Relaxed structures: F-43m GaAs(100) on I4/mmm Ca2ZnN2(001)

4 cells of GaAs(100) on 5 of Ca2ZnN2(001), with [01-1] along [2-10]; the film is strained by −0.3% and −0.3% in the plane and +0.2% along its normal. The learned potential PET-MAD placed the film on the substrate, for up to three pairs of terminations. DFT then relaxed up to 6 Å on each side of the interface, with the rest of the substrate held and the rest of the film rigid, and the same atoms of each slab alone.

The interface (32 As, 40 Ca, 32 Ga, 40 N and 20 Zn atoms), relaxed in r2SCAN+rVV10:
164
Lattice="3.5633 7.1265 0 -7.1265 3.5633 0 0 0 60.48" pbc="T T F"
Ca 0.001 0.002 7.367
Ca -3.562 3.565 7.367
Ca 0.001 3.565 7.367
Ca -3.562 7.128 7.367
Ca 0.001 7.128 7.367
N -1.784 1.784 7.609
N -5.347 5.347 7.609
N -1.784 5.347 7.609
N 1.78 5.347 7.609
N -1.784 8.911 7.609
Zn -1.78 1.784 9.436
Zn -5.344 5.347 9.436
Zn -1.78 5.347 9.436
Zn 1.783 5.347 9.436
Zn -1.78 8.91 9.436
N -1.779 1.78 11.255
N -5.343 5.343 11.255
N -1.779 5.343 11.255
N 1.784 5.343 11.255
N -1.779 8.906 11.255
Ca 0 -0.001 11.458
Ca -3.563 3.562 11.458
Ca 0 3.562 11.458
Ca -3.563 7.126 11.458
Ca 0 7.126 11.458
Ca -1.782 1.782 13.625
Ca -5.345 5.345 13.625
Ca -1.782 5.345 13.625
Ca 1.782 5.345 13.625
Ca -1.782 8.908 13.625
N 0 0 13.837
N -3.563 3.563 13.837
N 0 3.563 13.837
N -3.563 7.127 13.837
N 0 7.127 13.837
Zn 0 0 15.664
Zn -3.563 3.563 15.664
Zn 0 3.563 15.664
Zn -3.563 7.127 15.664
Zn 0 7.127 15.664
N 0 0 17.49
N -3.563 3.563 17.49
N 0 3.563 17.49
N -3.563 7.127 17.49
N 0 7.127 17.49
Ca -1.782 1.782 17.703
Ca -5.345 5.345 17.703
Ca -1.782 5.345 17.703
Ca 1.782 5.345 17.703
Ca -1.782 8.908 17.703
Ca 0 0 19.89
Ca -3.563 3.563 19.89
Ca 0 3.563 19.89
Ca -3.563 7.127 19.89
Ca 0 7.127 19.89
N -1.782 1.782 20.102
N -5.345 5.345 20.102
N -1.782 5.345 20.102
N 1.782 5.345 20.102
N -1.782 8.908 20.102
Zn -1.782 1.782 21.929
Zn -5.345 5.345 21.929
Zn -1.782 5.345 21.929
Zn 1.782 5.345 21.929
Zn -1.782 8.908 21.929
N -1.782 1.782 23.755
N -5.345 5.345 23.755
N -1.782 5.345 23.755
N 1.782 5.345 23.755
N -1.782 8.908 23.755
Ca 0 0 23.968
Ca -3.563 3.563 23.968
Ca 0 3.563 23.968
Ca -3.563 7.127 23.968
Ca 0 7.127 23.968
Ca 1.772 5.331 26.126
Ca -1.773 5.357 26.126
Ca -1.783 1.781 26.171
Ca -5.344 5.351 26.182
Ca -1.784 8.901 26.182
N 0.002 3.554 26.261
N -3.563 7.126 26.26
N -0.003 7.135 26.261
N -3.562 3.564 26.569
N 3.561 7.125 26.57
Zn -0.063 3.483 28.064
Zn -3.566 7.124 28.071
Zn 0.058 7.202 28.064
Zn -3.574 3.673 28.396
Zn -3.558 10.575 28.397
N -0.11 3.48 29.853
N -3.569 7.121 29.858
N 0.099 7.2 29.854
Ca 1.66 5.188 30.054
Ca -1.669 5.493 30.056
N -3.534 3.701 30.276
N -3.603 10.541 30.277
Ca -1.786 1.777 30.448
Ca -5.432 5.601 30.582
Ca -1.706 8.646 30.58
Ga -3.132 4.063 32.116
Ga 3.116 6.616 32.117
As 1.872 4.548 32.883
As -1.892 6.133 32.884
As 0.222 1.418 33.259
As -3.811 2.14 33.26
Ga -0.01 5.34 34.345
Ga -3.574 7.122 34.415
Ga -5.358 3.56 34.627
Ga -1.794 1.777 34.655
As -0.89 3.634 35.932
As -4.434 5.384 35.948
As 0.865 7.047 35.932
As -2.716 8.861 35.948
Ga 0.871 2.679 37.348
Ga -0.896 8.002 37.348
Ga -2.673 4.472 37.369
Ga 2.649 6.209 37.369
As -0.012 0.886 38.782
As -3.576 2.668 38.782
As 1.769 4.45 38.782
As -1.794 6.231 38.782
Ga -1.794 1.777 40.198
Ga -5.357 3.559 40.198
Ga -0.012 5.34 40.198
Ga -3.576 7.122 40.198
As -0.903 3.559 41.614
As -4.466 5.34 41.614
As 0.878 7.122 41.614
As -2.685 8.904 41.614
Ga 0.878 2.668 43.029
Ga -2.685 4.45 43.029
Ga 2.66 6.231 43.029
Ga -0.903 8.013 43.029
As -0.012 0.886 44.445
As -3.576 2.668 44.445
As 1.769 4.45 44.445
As -1.794 6.231 44.445
Ga -1.794 1.777 45.861
Ga -5.357 3.559 45.861
Ga -0.012 5.34 45.861
Ga -3.576 7.122 45.861
As -0.903 3.559 47.277
As -4.466 5.34 47.277
As 0.878 7.122 47.277
As -2.685 8.904 47.277
Ga 0.878 2.668 48.693
Ga -2.685 4.45 48.693
Ga 2.66 6.231 48.693
Ga -0.903 8.013 48.693
As -0.014 0.89 50.098
As -3.579 2.668 50.097
As 1.766 4.449 50.097
As -1.795 6.235 50.098
Ga -1.797 1.78 51.548
Ga -5.36 3.558 51.547
Ga -0.015 5.34 51.547
Ga -3.579 7.125 51.548
As -1.171 3.692 53.056
As -4.207 5.212 53.056
As 1.138 6.994 53.056
As -2.953 9.037 53.056
Ga 0.874 2.669 53.152
Ga -0.908 8.014 53.152

The strained slab of F-43m GaAs(100) alone (32 As and 32 Ga atoms), relaxed in r2SCAN+rVV10:
64
Lattice="3.5633 7.1265 0 -7.1265 3.5633 0 0 0 33.6" pbc="T T F"
Ga -2.688 4.449 6.609
Ga 2.657 6.23 6.611
As 0.121 1.161 6.748
As -3.717 2.393 6.748
As 1.628 4.174 6.749
As -1.66 6.506 6.747
Ga -1.798 1.776 8.273
Ga -5.361 3.558 8.273
Ga -0.017 5.34 8.274
Ga -3.579 7.121 8.273
As -0.911 3.559 9.717
As -4.466 5.337 9.717
As 0.879 7.119 9.717
As -2.692 8.905 9.717
Ga 0.875 2.667 11.132
Ga -2.688 4.449 11.137
Ga 2.656 6.23 11.138
Ga -0.907 8.012 11.132
As -0.016 0.885 12.555
As -3.579 2.667 12.555
As 1.766 4.449 12.555
As -1.798 6.23 12.555
Ga -1.798 1.776 13.971
Ga -5.361 3.558 13.971
Ga -0.016 5.34 13.971
Ga -3.579 7.121 13.971
As -0.907 3.558 15.386
As -4.47 5.34 15.386
As 0.875 7.121 15.386
As -2.689 8.903 15.386
Ga 0.875 2.667 16.802
Ga -2.689 4.449 16.802
Ga 2.656 6.23 16.802
Ga -0.907 8.012 16.802
As -0.016 0.885 18.218
As -3.579 2.667 18.218
As 1.766 4.449 18.218
As -1.798 6.23 18.218
Ga -1.798 1.776 19.634
Ga -5.361 3.558 19.634
Ga -0.016 5.34 19.634
Ga -3.579 7.121 19.634
As -0.907 3.558 21.05
As -4.47 5.34 21.05
As 0.875 7.121 21.05
As -2.689 8.903 21.05
Ga 0.875 2.667 22.466
Ga -2.689 4.449 22.466
Ga 2.656 6.23 22.466
Ga -0.907 8.012 22.466
As -0.017 0.889 23.871
As -3.582 2.667 23.87
As 1.763 4.448 23.87
As -1.799 6.234 23.871
Ga -1.801 1.779 25.321
Ga -5.364 3.557 25.32
Ga -0.019 5.339 25.32
Ga -3.582 7.124 25.321
As -1.175 3.691 26.829
As -4.211 5.211 26.829
As 1.134 6.993 26.829
As -2.957 9.036 26.829
Ga 0.87 2.668 26.925
Ga -0.912 8.013 26.925

The interface (32 As, 40 Ca, 32 Ga, 40 N and 20 Zn atoms), relaxed in r2SCAN+rVV10:
164
Lattice="3.5633 7.1265 0 -7.1265 3.5633 0 0 0 64" pbc="T T F"
Ca 0.001 0.002 7.663
Ca -3.562 3.565 7.663
Ca 0.001 3.565 7.663
Ca -3.562 7.128 7.663
Ca 0.001 7.128 7.663
N -1.784 1.784 7.905
N -5.347 5.347 7.905
N -1.784 5.347 7.905
N 1.78 5.347 7.905
N -1.784 8.911 7.905
Zn -1.78 1.784 9.731
Zn -5.344 5.347 9.731
Zn -1.78 5.347 9.731
Zn 1.783 5.347 9.731
Zn -1.78 8.91 9.731
N -1.779 1.78 11.551
N -5.343 5.343 11.551
N -1.779 5.343 11.551
N 1.784 5.343 11.551
N -1.779 8.906 11.551
Ca 0 -0.001 11.754
Ca -3.563 3.562 11.754
Ca 0 3.562 11.754
Ca -3.563 7.126 11.754
Ca 0 7.126 11.754
Ca -1.782 1.782 13.92
Ca -5.345 5.345 13.92
Ca -1.782 5.345 13.92
Ca 1.782 5.345 13.92
Ca -1.782 8.908 13.92
N 0 0 14.133
N -3.563 3.563 14.133
N 0 3.563 14.133
N -3.563 7.127 14.133
N 0 7.127 14.133
Zn 0 0 15.959
Zn -3.563 3.563 15.959
Zn 0 3.563 15.959
Zn -3.563 7.127 15.959
Zn 0 7.127 15.959
N 0 0 17.786
N -3.563 3.563 17.786
N 0 3.563 17.786
N -3.563 7.127 17.786
N 0 7.127 17.786
Ca -1.782 1.782 17.998
Ca -5.345 5.345 17.998
Ca -1.782 5.345 17.998
Ca 1.782 5.345 17.998
Ca -1.782 8.908 17.998
Ca 0 0 20.185
Ca -3.563 3.563 20.185
Ca 0 3.563 20.185
Ca -3.563 7.127 20.185
Ca 0 7.127 20.185
N -1.782 1.782 20.398
N -5.345 5.345 20.398
N -1.782 5.345 20.398
N 1.782 5.345 20.398
N -1.782 8.908 20.398
Zn -1.782 1.782 22.224
Zn -5.345 5.345 22.224
Zn -1.782 5.345 22.224
Zn 1.782 5.345 22.224
Zn -1.782 8.908 22.224
N -1.782 1.782 24.05
N -5.345 5.345 24.05
N -1.782 5.345 24.05
N 1.782 5.345 24.05
N -1.782 8.908 24.05
Ca 0 0 24.263
Ca -3.563 3.563 24.263
Ca 0 3.563 24.263
Ca -3.563 7.127 24.263
Ca 0 7.127 24.263
Ca -1.78 5.336 26.45
Ca -1.778 8.904 26.446
Ca -1.778 1.778 26.451
Ca -5.345 5.339 26.453
Ca 1.783 5.346 26.451
N -3.565 3.559 26.637
N -3.559 7.119 26.648
N 0.003 7.123 26.623
N -3.562 10.685 26.633
N 0.005 3.561 26.659
Zn -0.015 7.113 28.447
Zn -3.577 3.542 28.465
Zn 0.027 3.561 28.489
Zn -3.568 7.114 28.472
Zn -3.534 10.666 28.459
N -0.04 7.096 30.249
N -3.553 3.535 30.272
N 0.017 3.552 30.303
N -3.598 7.153 30.287
N -3.518 10.661 30.264
Ca -1.752 1.783 30.582
Ca -1.77 5.286 30.607
Ca -5.319 5.321 30.694
Ca 1.763 5.371 30.675
Ca -1.776 8.861 30.655
As -3.266 6.549 32.97
As 1.795 7.382 33.131
Ga -2.165 5.447 34.827
Ga -4.649 6.76 34.882
Ga 3.344 7.094 34.866
Ga 0.559 8.376 34.871
As -2.506 3.335 36.075
As -6.032 5.156 36.123
As -0.751 6.867 36.234
As -4.267 8.72 36.254
Ga -0.706 2.5 37.554
Ga -4.279 4.191 37.569
Ga 1.046 6.003 37.649
Ga -2.49 7.809 37.662
As -3.399 5.989 39.02
As 1.966 7.826 39.005
As 0.168 4.224 39.056
As -1.599 9.589 39.055
Ga -1.607 5.125 40.454
Ga -5.17 6.907 40.454
Ga 0.175 8.689 40.454
Ga -3.388 10.47 40.454
As -2.498 3.344 41.87
As -6.061 5.125 41.87
As -0.716 6.907 41.87
As -4.279 8.689 41.87
Ga -0.716 2.453 43.286
Ga -4.279 4.235 43.286
Ga 1.066 6.016 43.286
Ga -2.498 7.798 43.286
As 0.175 4.235 44.702
As -3.388 6.016 44.702
As 1.956 7.798 44.702
As -1.607 9.58 44.702
Ga -1.607 5.125 46.118
Ga -5.17 6.907 46.118
Ga 0.175 8.689 46.118
Ga -3.388 10.47 46.118
As -2.498 3.344 47.533
As -6.061 5.125 47.533
As -0.716 6.907 47.533
As -4.279 8.689 47.533
Ga -0.716 2.453 48.949
Ga -4.279 4.235 48.949
Ga 1.066 6.016 48.949
Ga -2.498 7.798 48.949
As 0.175 4.235 50.365
As -3.388 6.016 50.365
As 1.956 7.798 50.365
As -1.607 9.58 50.365
Ga -1.626 5.135 51.786
Ga -5.152 6.898 51.78
Ga 0.193 8.68 51.78
Ga -3.408 10.48 51.786
As -2.5 3.341 53.22
As -6.063 5.131 53.22
As -0.718 6.912 53.22
As -4.282 8.686 53.22
Ga -4.503 3.792 54.544
Ga 0.842 5.574 54.544
Ga -0.496 2.895 54.553
Ga -2.278 8.24 54.553
As 0.123 4.265 56.336
As -1.658 9.61 56.336

The strained slab of F-43m GaAs(100) alone (32 As and 32 Ga atoms), relaxed in r2SCAN+rVV10:
64
Lattice="3.5633 7.1265 0 -7.1265 3.5633 0 0 0 38.4" pbc="T T F"
As -3.386 5.981 7.539
As 1.964 7.774 7.539
Ga -2.056 5.337 9.329
Ga -4.699 6.66 9.329
Ga 3.29 7.12 9.329
Ga 0.646 8.441 9.329
As -2.486 3.326 10.677
As -6.051 5.109 10.677
As -0.707 6.89 10.675
As -4.267 8.671 10.676
Ga -0.697 2.453 12.116
Ga -4.276 4.202 12.114
Ga 1.068 5.983 12.114
Ga -2.478 7.798 12.116
As 0.186 4.219 13.544
As -3.378 6 13.53
As 1.967 7.781 13.53
As -1.596 9.564 13.544
Ga -1.595 5.111 14.955
Ga -5.159 6.892 14.955
Ga 0.186 8.674 14.955
Ga -3.377 10.456 14.955
As -2.486 3.329 16.371
As -6.05 5.111 16.371
As -0.705 6.892 16.371
As -4.268 8.674 16.371
Ga -0.705 2.438 17.787
Ga -4.268 4.22 17.787
Ga 1.077 6.001 17.787
Ga -2.486 7.783 17.787
As 0.186 4.22 19.203
As -3.377 6.001 19.203
As 1.968 7.783 19.203
As -1.595 9.565 19.203
Ga -1.595 5.111 20.619
Ga -5.159 6.892 20.619
Ga 0.186 8.674 20.619
Ga -3.377 10.456 20.619
As -2.486 3.329 22.034
As -6.05 5.111 22.034
As -0.705 6.892 22.034
As -4.268 8.674 22.034
Ga -0.705 2.438 23.45
Ga -4.268 4.22 23.45
Ga 1.077 6.001 23.45
Ga -2.486 7.783 23.45
As 0.186 4.22 24.866
As -3.377 6.001 24.866
As 1.968 7.783 24.866
As -1.595 9.565 24.866
Ga -1.615 5.12 26.287
Ga -5.14 6.883 26.28
Ga 0.205 8.665 26.28
Ga -3.396 10.465 26.287
As -2.489 3.326 27.721
As -6.052 5.116 27.721
As -0.707 6.897 27.721
As -4.27 8.671 27.721
Ga -4.492 3.777 29.045
Ga 0.853 5.559 29.045
Ga -0.485 2.881 29.054
Ga -2.267 8.225 29.054
As 0.135 4.25 30.837
As -1.647 9.595 30.837
